Relaxed structures: TiN on In2AsP(001)

The contact is strained to fit the semiconductor's face, in one or more orientations, and the learned potential PET-MAD chose the terminations. DFT then relaxed each cell, with the semiconductor's middle held.

A periodic cell with two interfaces (As10In16N28P8Ti28), relaxed in r2SCAN:
90
Lattice="4.2473 4.2479 0 -4.2473 4.2479 0 2.1186 2.1079 41.9818" pbc="T T T"
As -2.124 4.248 1.5
As 2.124 4.248 1.5
In 2.124 2.124 3.049
In 2.124 6.372 3.049
P 0 2.124 4.501
P 0 6.372 4.501
In 0 4.248 5.954
In 4.247 4.248 5.954
As -2.124 4.248 7.501
As 2.124 4.248 7.501
In 2.122 6.372 9.008
In 2.122 2.123 9.111
P -0.087 2.12 10.511
P 0.082 6.369 10.511
In -0.003 4.244 11.992
In 4.244 4.244 11.993
As 2.12 3.397 13.476
As -2.127 5.084 13.477
N -0.008 4.233 16.207
Ti 2.116 4.196 16.168
Ti -2.131 4.271 16.168
N 2.116 6.357 16.157
N -0.008 8.481 16.207
Ti -0.027 2.109 16.299
N -2.132 6.358 16.292
Ti 0.011 6.357 16.299
N -0.012 2.109 18.275
N -2.131 4.234 18.268
Ti -0.007 4.234 18.305
N 2.116 4.232 18.269
Ti -2.132 6.357 18.311
N -0.003 6.357 18.275
Ti 2.116 6.357 18.298
Ti -0.008 8.482 18.305
Ti -0.01 2.108 20.377
Ti -2.131 4.235 20.411
N -0.008 4.232 20.407
Ti 2.116 4.231 20.411
N -2.131 6.357 20.411
Ti -0.005 6.356 20.377
N 2.116 6.357 20.404
N -0.008 8.48 20.407
Ti -0.008 4.233 22.503
N 2.115 4.236 22.509
Ti 4.239 4.233 22.503
Ti -2.132 6.356 22.502
N -0.005 6.357 22.496
Ti 2.115 6.357 22.503
N 4.236 6.357 22.496
N 2.116 8.477 22.509
N -0.008 4.232 24.597
Ti 2.115 4.234 24.628
N -2.132 6.356 24.593
Ti -0.011 6.356 24.594
N 2.115 6.356 24.601
Ti 4.242 6.356 24.593
N -0.008 8.48 24.597
Ti 2.116 8.478 24.628
Ti 2.115 2.108 26.69
Ti -0.009 4.233 26.696
N 2.115 4.237 26.726
Ti 4.239 4.232 26.696
N -0.009 6.357 26.732
Ti 2.115 6.357 26.703
N 4.239 6.357 26.731
N 2.115 8.476 26.726
N 2.115 2.109 28.706
Ti 2.115 4.252 28.701
Ti 2.115 8.461 28.701
N -0.008 4.233 28.79
N 4.239 4.233 28.79
Ti -0.045 6.356 28.831
N 2.115 6.357 28.843
Ti 4.276 6.356 28.831
As -0.843 6.357 31.51
As 5.078 6.356 31.509
In -0.005 4.233 32.999
In -0.005 8.48 33
P 2.119 4.232 34.481
P 2.119 8.48 34.481
In -2.129 6.356 35.934
In 2.119 6.356 35.934
As -0.005 6.356 37.481
As 4.242 6.356 37.481
In -0.005 4.232 39.029
In 4.242 4.232 39.029
P 2.119 4.232 40.482
P 2.119 8.48 40.482
In 2.119 2.108 41.935
In 2.119 6.356 41.935

A periodic cell with two interfaces (As26In45N68P25Ti70), relaxed in r2SCAN:
234
Lattice="-8.4947 4.2479 0 -4.2473 -8.4958 0 -3.3001 1.0346 44.5937" pbc="T T T"
As -10.618 -4.248 1.5
As -6.371 -4.248 1.5
As -10.618 0 1.5
As -6.371 0 1.5
As -2.124 0 1.5
In -6.371 -6.372 3.049
In -10.618 -2.124 3.049
In -6.371 -2.124 3.049
In -2.124 -2.124 3.049
In -6.371 2.124 3.049
P -8.495 -6.372 4.501
P -4.247 -6.372 4.501
P -8.495 -2.124 4.501
P -4.247 -2.124 4.501
P -8.495 2.124 4.501
In -12.742 -4.248 5.954
In -8.495 -4.248 5.954
In -4.247 -4.248 5.954
In -8.495 0 5.954
In -4.247 0 5.954
As -10.618 -4.248 7.501
As -6.371 -4.248 7.501
As -10.618 0 7.501
As -6.371 0 7.501
As -2.124 0 7.501
In -6.448 -6.373 9.026
In -10.543 -2.123 9.026
In -6.225 -2.13 9.063
In -2.125 -2.124 9.114
In -6.519 2.129 9.063
P -4.248 -6.376 10.35
P -8.62 -6.398 10.408
P -8.371 -2.107 10.408
P -4.178 -2.155 10.691
P -8.567 2.147 10.691
In -8.496 -4.253 11.797
In -4.222 -4.434 12.002
In -12.77 -4.07 12.002
In -8.416 -0.114 12.043
In -4.332 0.105 12.044
As -6.472 -4.966 13.371
As -10.52 -3.544 13.37
As -6.466 -7.449 13.458
As -10.525 -1.061 13.458
As -6.375 -0.007 13.679
N -8.716 -5.755 16.014
Ti -6.989 -4.469 16.029
Ti -10.015 -4.043 16.034
N -8.28 -2.76 16.015
Ti -6.595 -1.483 16.017
Ti -6.153 1.467 16.023
N -5.299 -3.172 16.057
Ti -9.606 -1.045 16.067
N -1.904 -0.682 16.12
N -4.824 -0.227 16.128
N -7.928 0.208 16.133
N -10.847 0.665 16.116
Ti -3.146 1.032 16.068
N -7.453 3.155 16.052
N -5.703 -6.162 16.16
Ti -4.029 -4.896 16.173
Ti -12.969 -3.622 16.171
N -11.295 -2.351 16.161
Ti -3.615 -1.925 16.21
Ti -9.135 1.907 16.211
N -7.019 -4.462 18.144
N -9.978 -4.051 18.142
N -6.591 -1.496 18.135
N -6.161 1.476 18.133
Ti -5.761 -6.153 18.209
Ti -8.703 -5.74 18.171
N -4.043 -4.889 18.17
N -12.954 -3.625 18.167
Ti -5.36 -3.179 18.201
Ti -8.299 -2.771 18.165
Ti -11.236 -2.363 18.216
N -3.622 -1.922 18.182
N -9.563 -1.077 18.159
Ti -1.93 -0.623 18.233
Ti -4.897 -0.187 18.192
Ti -7.851 0.167 18.2
Ti -10.822 0.605 18.228
N -3.189 1.06 18.159
N -9.129 1.905 18.182
Ti -7.392 3.163 18.199
N -5.738 -6.168 20.311
N -8.713 -5.744 20.297
Ti -7.017 -4.465 20.289
Ti -9.98 -4.048 20.274
Ti -12.951 -3.627 20.283
N -5.317 -3.192 20.305
N -8.288 -2.77 20.297
N -11.26 -2.346 20.319
Ti -3.618 -1.926 20.279
Ti -6.582 -1.494 20.296
Ti -9.564 -1.076 20.294
Ti -12.539 -0.637 20.28
N -4.889 -0.22 20.302
N -7.861 0.202 20.307
N -10.834 0.625 20.33
Ti -3.189 1.057 20.294
Ti -6.167 1.478 20.286
Ti -9.133 1.903 20.276
N -7.433 3.174 20.317
N -10.409 3.601 20.325
Ti -5.741 -6.169 22.401
Ti -8.7 -5.743 22.41
N -7.011 -4.463 22.406
N -9.982 -4.046 22.409
N -12.956 -3.62 22.411
Ti -5.317 -3.197 22.407
Ti -8.287 -2.766 22.405
Ti -11.257 -2.337 22.415
N -3.618 -1.924 22.41
N -6.59 -1.497 22.411
N -9.561 -1.072 22.425
N -12.535 -0.643 22.413
Ti -4.887 -0.22 22.403
Ti -7.87 0.195 22.412
Ti -10.833 0.627 22.415
N -3.19 1.052 22.413
N -6.162 1.478 22.408
N -9.136 1.903 22.408
Ti -7.439 3.176 22.422
Ti -10.414 3.602 22.417
N -5.737 -6.167 24.495
N -8.708 -5.746 24.502
Ti -7.018 -4.465 24.523
Ti -9.988 -4.048 24.541
Ti -12.956 -3.625 24.536
N -5.312 -3.196 24.521
N -8.289 -2.769 24.506
N -11.259 -2.345 24.516
Ti -6.585 -1.494 24.528
N -4.889 -0.223 24.496
N -7.861 0.2 24.513
N -10.83 0.627 24.536
Ti -3.192 1.048 24.526
Ti -6.162 1.478 24.534
Ti -9.136 1.904 24.543
N -7.439 3.173 24.506
N -10.41 3.604 24.514
Ti -3.611 -1.919 24.555
Ti -9.558 -1.075 24.563
Ti -12.527 -0.643 24.553
Ti -7.433 3.18 26.541
Ti -5.711 -6.124 26.589
Ti -8.736 -5.722 26.597
N -7.009 -4.48 26.647
Ti -5.303 -3.193 26.641
Ti -8.258 -2.803 26.606
Ti -11.258 -2.364 26.632
N -6.601 -1.504 26.64
Ti -4.907 -0.266 26.586
Ti -7.858 0.23 26.628
Ti -10.868 0.648 26.626
N -3.187 1.056 26.633
N -6.155 1.472 26.648
Ti -10.395 3.566 26.62
N -9.986 -4.045 26.668
N -12.964 -3.618 26.656
N -3.617 -1.913 26.68
N -9.554 -1.076 26.673
N -12.523 -0.642 26.658
N -9.134 1.901 26.698
Ti -3.179 1.081 28.613
N -5.748 -6.22 28.661
N -8.733 -5.763 28.714
Ti -9.929 -4.041 28.716
Ti -13.011 -3.56 28.68
N -5.354 -3.195 28.729
N -11.249 -2.419 28.719
Ti -6.614 -1.506 28.745
Ti -9.489 -1.175 28.656
Ti -12.628 -0.712 28.734
N -4.916 -0.163 28.667
N -7.825 0.219 28.692
Ti -6.094 1.41 28.666
N -10.402 3.66 28.724
Ti -7.033 -4.517 28.753
N -8.298 -2.815 28.802
Ti -3.684 -1.77 28.795
Ti -9.041 1.978 28.755
P -10.79 0.629 29.591
P -7.4 3.182 30.4
P -6.78 -5.268 31.314
As -12.916 -1.061 31.331
P -6.409 -1.126 31.292
P -4.173 -1.143 31.341
In -11.932 -3.376 32.349
In -7.371 1.126 32.294
In -3.336 1.049 32.58
In -7.303 -3.165 32.713
In -12.003 1.052 32.754
As -9.7 -3.159 33.875
As -9.602 0.999 33.87
As -13.929 -3.391 34.102
As -5.451 1.202 34.126
As -5.428 -3.211 34.493
In -9.669 -5.183 35.629
In -9.671 -1.08 35.556
In -9.67 3.012 35.63
In -13.917 -1.253 35.683
In -5.427 -0.933 35.695
P -7.547 -5.337 37.093
P -11.795 -1.089 37.093
P -7.547 -1.089 37.093
P -11.795 3.159 37.093
P -7.547 3.158 37.093
In -11.795 -3.213 38.546
In -7.547 -3.213 38.546
In -11.795 1.035 38.546
In -7.547 1.035 38.546
In -3.3 1.035 38.546
As -13.918 -3.213 40.093
As -9.671 -3.213 40.093
As -5.424 -3.213 40.093
As -9.671 1.035 40.093
As -5.424 1.035 40.093
In -9.671 -5.337 41.641
In -13.918 -1.089 41.641
In -9.671 -1.089 41.641
In -5.424 -1.089 41.641
In -9.671 3.159 41.641
P -7.547 -5.337 43.094
P -11.795 -1.089 43.094
P -7.547 -1.089 43.094
P -11.795 3.159 43.094
P -7.547 3.158 43.094
In -11.795 -3.213 44.547
In -7.547 -3.213 44.547
In -11.795 1.035 44.547
In -7.547 1.035 44.547
In -3.3 1.035 44.547
